Relaxed structures from a DFT study of Ni on Ge's site at the 30° Shockley partial in Ge (Fd-3m)

They can include metastable forms and reference structures, such as a clean host or a free molecule. Learned potentials proposed many of the starting structures, and made any amorphous part.

The defect in the dipole's cell (Ge575Ni, charge -2), relaxed in r2SCAN:
576
Lattice="21.4749 -19.7064 0.976 20.3655 19.7064 -0.8394 0 0 16.0607" pbc="T T T"
Ge 12.511 9.436 -0.344
Ge 28.776 10.242 -0.273
Ge 17.224 6.153 -0.165
Ge 26.502 6.953 -0.179
Ge 19.522 9.424 -0.153
Ge 26.474 9.404 -0.194
Ge 14.848 10.26 -0.223
Ge 14.862 12.735 -0.207
Ge 17.281 3.693 -0.093
Ge 24.255 3.681 -0.071
Ge 24.194 6.135 -0.131
Ge 19.547 6.965 -0.134
Ge 21.844 10.237 -0.146
Ge 21.847 12.696 -0.118
Ge 17.206 13.541 -0.134
Ge 24.165 13.512 -0.143
Ge 17.255 16.006 -0.058
Ge 24.202 15.97 -0.078
Ge 21.949 2.86 -0.049
Ge 19.606 16.813 -0.029
Ge 19.75 -0.415 0.088
Ge 15.201 0.407 0.074
Ge 22.05 0.403 0.068
Ge 12.937 -0.43 0.155
Ge 12.97 -2.902 0.288
Ge 26.894 -2.87 0.267
Ge 29.317 -6.962 0.417
Ge 31.667 -3.605 0.419
Ge 10.748 -6.307 0.463
Ge 31.635 -6.088 0.51
Ge 10.741 -3.9 0.46
Ge 8.411 -7.032 0.587
Ge 6.14 -2.898 0.702
Ge 33.925 -2.541 0.715
Ge 6.204 -0.411 0.878
Ge 3.948 0.426 0.976
Ge 41.291 -0.422 1.115
Ge 39.006 0.41 1.16
Ge 4.234 2.885 1.203
Ge 6.603 3.688 1.281
Ni 34.291 -0.398 1.409
Ge 6.65 6.156 1.366
Ge 34.575 3.741 1.512
Ge 34.582 6.179 1.547
Ge 8.998 6.948 1.577
Ge 11.346 10.295 1.631
Ge 13.712 6.144 1.743
Ge 29.971 6.99 1.684
Ge 29.948 9.431 1.702
Ge 9.602 -0.655 1.796
Ge 11.437 2.813 1.752
Ge 32.319 2.825 1.761
Ge 13.756 3.677 1.831
Ge 27.677 6.139 1.815
Ge 16.039 6.973 1.825
Ge 16.022 9.44 1.797
Ge 25.316 10.223 1.822
Ge 18.354 10.25 1.849
Ge 25.312 12.674 1.844
Ge 18.462 2.866 1.939
Ge 25.432 2.86 1.936
Ge 20.776 3.682 1.946
Ge 27.73 3.684 1.877
Ge 20.715 6.139 1.883
Ge 23.03 6.954 1.876
Ge 23.002 9.409 1.858
Ge 18.363 12.714 1.874
Ge 20.694 13.524 1.898
Ge 25.566 0.402 2.029
Ge 20.743 15.984 1.969
Ge 23.07 16.806 1.954
Ge 16.29 -0.419 2.135
Ge 23.262 -0.418 2.065
Ge 30.167 -0.385 2.068
Ge 11.75 0.385 2.134
Ge 18.589 0.41 2.093
Ge 18.767 -16.821 2.193
Ge 21.084 -15.987 2.174
Ge 21.069 -3.69 2.209
Ge 16.421 -2.876 2.226
Ge 23.382 -2.874 2.213
Ge 21.139 -13.529 2.25
Ge 16.52 -12.698 2.31
Ge 23.464 -12.71 2.263
Ge 16.524 -10.247 2.335
Ge 23.48 -10.249 2.296
Ge 18.834 -9.423 2.294
Ge 25.808 -9.435 2.34
Ge 18.812 -6.968 2.28
Ge 25.797 -6.972 2.321
Ge 14.172 -6.169 2.349
Ge 21.124 -6.148 2.268
Ge 14.129 -3.714 2.293
Ge 28.091 -3.686 2.318
Ge 28.123 -6.15 2.397
Ge 9.582 -3.013 2.434
Ge 30.403 -2.827 2.36
Ge 30.495 -10.27 2.504
Ge 11.898 -9.47 2.462
Ge 11.882 -7.03 2.483
Ge 32.837 -6.921 2.547
Ge 32.426 0.421 2.471
Ge 7.255 -6.223 2.614
Ge 35.162 -6.046 2.724
Ge 7.277 -3.783 2.655
Ge 35.165 -3.53 2.721
Ge 7.58 0.374 2.802
Ge 37.559 -2.838 2.915
Ge 2.832 -0.427 2.978
Ge 0.55 0.417 3.036
Ge 37.774 -0.372 3.127
Ge 35.492 0.52 3.129
Ge 7.804 2.824 3.27
Ge 35.718 2.938 3.5
Ge 10.179 6.087 3.62
Ge 33.434 6.997 3.574
Ge 10.175 3.588 3.685
Ge 31.137 3.827 3.687
Ge 31.107 6.243 3.694
Ge 12.512 6.952 3.72
Ge 12.512 9.44 3.666
Ge 28.794 10.225 3.738
Ge 17.217 6.147 3.849
Ge 26.514 6.958 3.829
Ge 26.481 9.41 3.819
Ge 14.84 10.288 3.777
Ge 14.843 12.775 3.775
Ge 14.952 2.858 3.883
Ge 28.893 2.869 3.883
Ge 17.274 3.685 3.923
Ge 24.263 3.678 3.939
Ge 24.205 6.135 3.881
Ge 19.542 6.962 3.88
Ge 19.521 9.423 3.858
Ge 21.844 10.237 3.867
Ge 21.854 12.697 3.892
Ge 24.176 13.512 3.869
Ge 17.194 13.552 3.875
Ge 17.237 16.019 3.942
Ge 24.223 15.972 3.931
Ge 28.923 0.4 4.02
Ge 21.957 2.861 3.963
Ge 19.587 16.82 3.986
Ge 19.799 -0.413 4.09
Ge 26.652 -0.418 4.093
Ge 15.076 0.404 4.122
Ge 22.099 0.406 4.069
Ge 22.22 -16.817 4.171
Ge 17.65 -15.958 4.23
Ge 24.559 -15.988 4.195
Ge 17.594 -3.697 4.233
Ge 24.562 -3.696 4.246
Ge 19.897 -2.87 4.205
Ge 12.77 -0.456 4.232
Ge 17.681 -13.511 4.297
Ge 24.621 -13.526 4.274
Ge 19.991 -12.692 4.267
Ge 26.96 -12.713 4.339
Ge 19.997 -10.238 4.298
Ge 22.315 -9.423 4.3
Ge 15.345 -6.978 4.344
Ge 22.294 -6.966 4.286
Ge 17.649 -6.152 4.289
Ge 24.614 -6.154 4.312
Ge 12.971 -2.905 4.309
Ge 26.876 -2.868 4.282
Ge 13.068 -10.278 4.438
Ge 26.988 -10.242 4.363
Ge 15.366 -9.429 4.353
Ge 29.339 -6.94 4.432
Ge 31.69 -3.57 4.444
Ge 29.327 -9.424 4.483
Ge 10.7 -6.18 4.487
Ge 31.674 -6.067 4.522
Ge 10.684 -3.716 4.492
Ge 8.408 -7.032 4.603
Ge 6.184 -2.929 4.707
Ge 34.082 -2.786 4.813
Ge 6.403 -0.462 4.823
Ge 4.103 0.406 4.938
Ge 32.299 0.634 5.006
Ge 41.194 -0.414 5.15
Ge 34.48 -0.359 5.23
Ge 38.895 0.427 5.202
Ge 4.257 2.876 5.205
Ge 6.618 3.679 5.275
Ge 6.66 6.151 5.37
Ge 34.585 3.799 5.514
Ge 32.295 2.987 5.64
Ge 34.587 6.225 5.573
Ge 9.004 6.945 5.586
Ge 11.346 10.288 5.646
Ge 29.967 6.991 5.74
Ge 29.949 9.433 5.74
Ge 11.407 2.794 5.782
Ge 13.702 6.133 5.761
Ge 27.669 6.146 5.836
Ge 16.031 6.97 5.833
Ge 16.017 9.443 5.797
Ge 25.316 10.219 5.837
Ge 18.466 2.866 5.95
Ge 13.74 3.659 5.851
Ge 27.72 3.693 5.88
Ge 20.718 6.14 5.894
Ge 23.033 6.953 5.885
Ge 23.002 9.407 5.87
Ge 18.352 10.248 5.857
Ge 18.364 12.712 5.876
Ge 25.307 12.669 5.864
Ge 20.697 13.524 5.904
Ge 30.26 -0.365 5.974
Ge 25.424 2.863 5.959
Ge 20.779 3.683 5.957
Ge 20.75 15.985 5.97
Ge 23.08 16.808 5.957
Ge 16.327 -0.42 6.099
Ge 23.228 -0.418 6.116
Ge 18.617 0.411 6.075
Ge 25.52 0.406 6.093
Ge 18.752 -16.812 6.222
Ge 21.079 -15.985 6.197
Ge 21.065 -3.69 6.228
Ge 16.425 -2.877 6.232
Ge 23.376 -2.873 6.232
Ge 21.134 -13.525 6.267
Ge 16.532 -12.683 6.322
Ge 23.46 -12.703 6.282
Ge 23.482 -10.241 6.311
Ge 18.837 -9.417 6.312
Ge 18.811 -6.964 6.301
Ge 25.807 -6.959 6.335
Ge 21.122 -6.146 6.287
Ge 14.134 -3.717 6.313
Ge 28.106 -3.661 6.325
Ge 11.578 0.357 6.257
Ge 16.527 -10.235 6.352
Ge 25.812 -9.425 6.359
Ge 11.886 -7.035 6.446
Ge 14.177 -6.172 6.356
Ge 28.138 -6.132 6.409
Ge 30.439 -2.804 6.386
Ge 30.496 -10.274 6.519
Ge 11.899 -9.473 6.45
Ge 32.835 -6.93 6.574
Ge 7.249 -6.231 6.634
Ge 9.55 -3.005 6.583
Ge 7.255 -3.793 6.703
Ge 35.177 -6.124 6.78
Ge 35.207 -3.649 6.849
Ge 2.89 -0.423 6.924
Ge 7.399 0.411 6.923
Ge 37.576 -2.866 6.954
Ge 0.598 0.417 6.991
Ge 37.744 -0.398 7.227
Ge 9.534 -0.651 7.257
Ge 7.768 2.845 7.303
Ge 35.442 0.454 7.364
Ge 35.66 2.916 7.498
Ge 10.169 6.089 7.64
Ge 33.432 7.017 7.603
Ge 10.156 3.594 7.706
Ge 31.167 3.701 7.721
Ge 31.14 6.16 7.719
Ge 12.507 6.948 7.737
Ge 12.513 9.433 7.683
Ge 26.502 6.955 7.848
Ge 26.475 9.405 7.836
Ge 28.778 10.239 7.754
Ge 14.851 10.253 7.8
Ge 14.871 12.725 7.813
Ge 14.968 2.856 7.894
Ge 28.878 2.89 7.893
Ge 17.281 3.694 7.934
Ge 24.193 6.137 7.898
Ge 17.223 6.156 7.859
Ge 19.547 6.965 7.892
Ge 19.521 9.425 7.871
Ge 21.844 10.236 7.881
Ge 21.846 12.696 7.906
Ge 17.214 13.528 7.891
Ge 24.165 13.511 7.884
Ge 24.202 15.969 7.949
Ge 29.07 0.441 7.986
Ge 21.947 2.861 7.981
Ge 24.253 3.682 7.957
Ge 17.271 15.99 7.967
Ge 19.615 16.811 8
Ge 19.747 -0.414 8.12
Ge 26.764 -0.41 8.079
Ge 15.202 0.406 8.104
Ge 22.046 0.405 8.1
Ge 22.236 -16.818 8.18
Ge 24.574 -15.991 8.199
Ge 19.886 -2.87 8.222
Ge 12.938 -0.431 8.185
Ge 17.616 -15.98 8.254
Ge 17.662 -13.523 8.318
Ge 24.627 -13.529 8.282
Ge 19.98 -12.704 8.285
Ge 26.967 -12.722 8.349
Ge 19.994 -10.245 8.314
Ge 22.314 -9.424 8.316
Ge 22.298 -6.965 8.3
Ge 17.638 -6.149 8.307
Ge 24.621 -6.148 8.326
Ge 17.584 -3.692 8.251
Ge 24.569 -3.687 8.258
Ge 12.97 -2.903 8.318
Ge 26.892 -2.864 8.295
Ge 26.989 -10.249 8.376
Ge 15.36 -9.43 8.372
Ge 15.333 -6.98 8.364
Ge 29.33 -6.943 8.45
Ge 13.049 -10.246 8.463
Ge 29.326 -9.428 8.498
Ge 10.749 -6.31 8.495
Ge 31.665 -6.081 8.547
Ge 10.742 -3.902 8.491
Ge 31.666 -3.584 8.484
Ge 8.412 -7.034 8.616
Ge 6.141 -2.901 8.73
Ge 34.042 -2.822 8.878
Ge 6.206 -0.413 8.9
Ge 3.95 0.426 8.995
Ge 41.299 -0.423 9.135
Ge 39.015 0.418 9.19
Ge 4.236 2.884 9.232
Ge 6.604 3.686 9.31
Ge 34.28 -0.383 9.396
Ge 6.65 6.155 9.396
Ge 34.573 3.758 9.555
Ge 34.585 6.197 9.588
Ge 8.998 6.943 9.607
Ge 29.963 7.005 9.723
Ge 29.945 9.443 9.738
Ge 11.347 10.278 9.663
Ge 9.601 -0.656 9.823
Ge 11.437 2.811 9.782
Ge 32.268 2.986 9.778
Ge 13.713 6.141 9.772
Ge 27.671 6.149 9.848
Ge 16.025 9.433 9.825
Ge 13.757 3.674 9.86
Ge 27.72 3.695 9.908
Ge 20.714 6.142 9.913
Ge 16.041 6.968 9.851
Ge 23.03 6.955 9.906
Ge 23.001 9.41 9.888
Ge 18.357 10.243 9.876
Ge 25.316 10.223 9.852
Ge 18.368 12.704 9.904
Ge 25.311 12.674 9.874
Ge 20.697 13.519 9.926
Ge 18.461 2.869 9.969
Ge 25.425 2.865 9.968
Ge 20.776 3.684 9.976
Ge 20.748 15.979 10.001
Ge 23.074 16.804 9.983
Ge 23.254 -0.416 10.099
Ge 30.104 -0.39 10.077
Ge 18.588 0.412 10.125
Ge 25.555 0.408 10.065
Ge 18.766 -16.816 10.229
Ge 21.088 -15.988 10.205
Ge 21.065 -3.69 10.238
Ge 23.376 -2.872 10.242
Ge 16.289 -0.418 10.167
Ge 11.749 0.383 10.164
Ge 21.139 -13.529 10.28
Ge 16.526 -12.692 10.345
Ge 23.465 -12.709 10.294
Ge 23.481 -10.247 10.326
Ge 18.835 -9.422 10.325
Ge 18.811 -6.967 10.311
Ge 21.123 -6.147 10.298
Ge 14.129 -3.713 10.325
Ge 28.086 -3.677 10.346
Ge 16.421 -2.875 10.257
Ge 16.524 -10.242 10.368
Ge 25.81 -9.432 10.372
Ge 25.799 -6.967 10.351
Ge 14.172 -6.168 10.381
Ge 28.128 -6.143 10.43
Ge 30.409 -2.822 10.427
Ge 32.264 0.629 10.427
Ge 30.494 -10.276 10.536
Ge 11.898 -9.466 10.503
Ge 11.882 -7.027 10.519
Ge 9.581 -3.013 10.464
Ge 32.841 -6.941 10.593
Ge 7.256 -6.226 10.644
Ge 7.276 -3.785 10.684
Ge 35.191 -6.151 10.792
Ge 7.577 0.372 10.829
Ge 35.229 -3.684 10.872
Ge 37.605 -2.892 10.965
Ge 2.846 -0.429 10.998
Ge 0.569 0.414 11.056
Ge 37.903 -0.434 11.19
Ge 35.64 0.378 11.344
Ge 7.803 2.821 11.299
Ge 35.702 2.866 11.508
Ge 33.441 6.988 11.626
Ge 10.174 3.584 11.715
Ge 10.177 6.082 11.651
Ge 31.1 6.274 11.741
Ge 12.513 9.428 11.702
Ge 31.116 3.867 11.756
Ge 12.511 6.943 11.751
Ge 28.792 10.227 11.777
Ge 14.849 10.251 11.82
Ge 14.864 12.723 11.845
Ge 14.951 2.858 11.914
Ge 28.88 2.883 11.915
Ge 17.217 6.148 11.881
Ge 24.203 6.137 11.913
Ge 19.542 6.962 11.911
Ge 26.511 6.961 11.865
Ge 19.521 9.422 11.891
Ge 26.479 9.413 11.852
Ge 21.844 10.237 11.899
Ge 21.854 12.696 11.925
Ge 17.208 13.522 11.914
Ge 24.176 13.512 11.9
Ge 21.957 2.863 11.996
Ge 17.274 3.686 11.954
Ge 24.263 3.68 11.975
Ge 17.254 15.981 12.006
Ge 24.223 15.972 11.962
Ge 19.597 16.808 12.022
Ge 19.797 -0.411 12.123
Ge 26.653 -0.414 12.123
Ge 22.098 0.407 12.105
Ge 28.925 0.414 12.062
Ge 22.223 -16.819 12.203
Ge 24.561 -15.989 12.224
Ge 19.896 -2.869 12.236
Ge 15.075 0.405 12.153
Ge 17.636 -15.989 12.267
Ge 17.67 -13.532 12.331
Ge 24.621 -13.527 12.305
Ge 19.984 -12.707 12.299
Ge 19.992 -10.248 12.328
Ge 22.311 -9.429 12.33
Ge 22.291 -6.97 12.314
Ge 17.649 -6.152 12.32
Ge 24.611 -6.155 12.341
Ge 17.594 -3.696 12.264
Ge 24.555 -3.696 12.271
Ge 12.97 -2.903 12.341
Ge 26.866 -2.866 12.311
Ge 12.768 -0.455 12.264
Ge 26.96 -12.715 12.369
Ge 26.986 -10.245 12.394
Ge 15.367 -9.428 12.387
Ge 15.344 -6.978 12.376
Ge 13.072 -10.283 12.477
Ge 29.325 -9.429 12.514
Ge 29.335 -6.945 12.465
Ge 10.698 -6.175 12.52
Ge 10.682 -3.712 12.524
Ge 31.69 -3.59 12.498
Ge 8.406 -7.03 12.637
Ge 31.672 -6.085 12.561
Ge 6.184 -2.93 12.738
Ge 34.082 -2.839 12.88
Ge 6.403 -0.462 12.854
Ge 4.102 0.404 12.969
Ge 32.361 0.603 13.001
Ge 41.251 -0.427 13.182
Ge 38.978 0.412 13.247
Ge 4.256 2.874 13.235
Ge 6.617 3.677 13.305
Ge 34.52 -0.429 13.383
Ge 6.658 6.147 13.401
Ge 34.611 3.717 13.568
Ge 34.602 6.167 13.607
Ge 9.002 6.941 13.616
Ge 32.303 2.96 13.665
Ge 11.343 10.279 13.677
Ge 11.406 2.794 13.813
Ge 13.701 6.131 13.794
Ge 29.968 6.991 13.795
Ge 16.021 9.431 13.844
Ge 29.948 9.433 13.781
Ge 13.739 3.658 13.882
Ge 27.724 3.693 13.925
Ge 20.716 6.141 13.926
Ge 27.67 6.147 13.87
Ge 16.032 6.963 13.872
Ge 23.031 6.954 13.918
Ge 23 9.408 13.903
Ge 18.354 10.243 13.895
Ge 25.314 10.22 13.87
Ge 18.369 12.706 13.923
Ge 25.306 12.67 13.897
Ge 20.7 13.521 13.94
Ge 30.288 -0.376 13.987
Ge 18.466 2.868 13.982
Ge 25.428 2.862 13.993
Ge 20.778 3.684 13.99
Ge 20.753 15.981 14.011
Ge 23.082 16.808 13.99
Ge 16.326 -0.42 14.131
Ge 23.237 -0.418 14.147
Ge 18.615 0.412 14.107
Ge 25.533 0.405 14.132
Ge 21.078 -15.987 14.227
Ge 18.757 -16.822 14.258
Ge 21.134 -13.529 14.299
Ge 23.458 -12.706 14.313
Ge 23.48 -10.244 14.341
Ge 18.835 -9.424 14.343
Ge 18.81 -6.969 14.331
Ge 21.122 -6.149 14.317
Ge 14.134 -3.716 14.344
Ge 21.066 -3.691 14.257
Ge 28.09 -3.666 14.346
Ge 16.425 -2.877 14.263
Ge 23.377 -2.874 14.263
Ge 11.575 0.357 14.288
Ge 16.531 -12.698 14.357
Ge 16.525 -10.246 14.383
Ge 25.809 -9.429 14.389
Ge 25.803 -6.963 14.363
Ge 14.177 -6.171 14.387
Ge 28.131 -6.137 14.439
Ge 30.416 -2.82 14.423
Ge 11.898 -9.471 14.482
Ge 11.885 -7.033 14.476
Ge 30.493 -10.28 14.551
Ge 32.831 -6.943 14.615
Ge 9.548 -3.001 14.615
Ge 7.247 -6.228 14.668
Ge 7.254 -3.791 14.735
Ge 35.174 -6.137 14.816
Ge 35.169 -3.674 14.94
Ge 37.558 -2.879 14.983
Ge 2.898 -0.423 14.964
Ge 0.611 0.413 15.038
Ge 7.394 0.411 14.957
Ge 37.782 -0.408 15.218
Ge 9.531 -0.649 15.291
Ge 7.766 2.846 15.334
Ge 35.473 0.262 15.625
Ge 35.665 2.784 15.557
Ge 33.438 6.998 15.624
Ge 10.155 3.594 15.737
Ge 10.168 6.09 15.671
Ge 31.206 3.642 15.787
Ge 31.157 6.117 15.753
Ge 12.505 6.95 15.769
Ge 14.967 2.857 15.926
Ge 28.897 2.876 15.926
Ge 29.116 0.429 16.031
Ge 26.796 -0.415 16.11
Ge 22.234 -16.821 16.211
Ge 24.571 -15.995 16.229
Ge 17.591 -16.006 16.286
Ge 24.624 -13.534 16.312
Ge 19.975 -12.712 16.317
Ge 19.992 -10.252 16.345
Ge 22.312 -9.428 16.347
Ge 22.298 -6.968 16.33
Ge 17.638 -6.151 16.336
Ge 17.586 -3.694 16.281
Ge 24.571 -3.689 16.288
Ge 19.888 -2.871 16.253
Ge 17.659 -13.546 16.35
Ge 26.962 -12.73 16.379
Ge 26.982 -10.26 16.406
Ge 15.36 -9.435 16.401
Ge 15.333 -6.983 16.392
Ge 24.62 -6.15 16.356
Ge 13.051 -10.26 16.484
Ge 29.313 -9.44 16.527
